Computed properties of CaIr2C2 (Fddd)

CaIr2C2 was modelled from CaRu2C2 (Fddd; itself a constructed crystal) by replacing Ru by Ir.

r2SCAN: meta-GGA DFT (our DFT code), gave the structure
HSE06: hybrid DFT (our DFT code), relaxed for itself
PBEsol: plane-wave DFT (our DFT code), relaxed for itself
MACE-MPA-0: machine-learned potential, relaxed for itself

Computing times, on virtual CPUs of a shared AMD EPYC server
Method | k-points | One run
r2SCAN (our DFT code) | 7×7×7 | 68 s on 1 CPU
PBEsol (our DFT code) | 7×7×7 | 55 s on 1 CPU
OFR2 (VASP) | 7×7×7 | not given
r2SCAN+SOC (our DFT code) | 7×7×7 | 1.8 min on 2 CPUs
HSE06 (our DFT code) | 7×7×7 | 96 s on 8 CPUs
MACE-MPA-0 | n/a | under 1 s on 1 CPU
One run is the wall time to compute the 10-atom cell from scratch, at fixed geometry with those k-points, plus any analysis of its bands, orbitals and charges, which differs between methods.

The formation energy's elemental references include diamond-cubic C. HSE06 tends to make a metal's bands too wide and its moments too large, so a GGA is often nearer to measurement. The density of states is a broadened average over interpolated bands, and can be 20% or more from the value at the Fermi level itself.

Orthorhombic, Fddd (No. 70, origin choice 1), with a = 6.372 Å, b = 9.298 Å, c = 9.441 Å
C 16f (0, 0.184, 0)
Ca 8b (0, 0, 1/2)
Ir 16g (0, 0, 0.146)

Property | r2SCAN | HSE06 | PBEsol | MACE-MPA-0
Formation energy (eV/atom) | 0.047 | 0.138 | 0.117 | −0.014
Volume per atom (Å³) | 13.99 | 13.83 | 13.77 | 14.06
Bulk modulus (GPa) | n/a | n/a | 206 | 160
Density of states at E_F (states/eV per atom) | 0.40 | 0.32 | 0.42 | n/a
Highest phonon at Γ (cm⁻¹) | n/a | n/a | 796 | 630

It has no band gap in r2SCAN, and the states at the Fermi level are mainly Ir d and C p. It has none in HSE06 either.

At 0 K, PBEsol finds an imaginary vibration in a supercell of 80 atoms, which may only come from too few k-points. In r2SCAN it is unstable against its elements.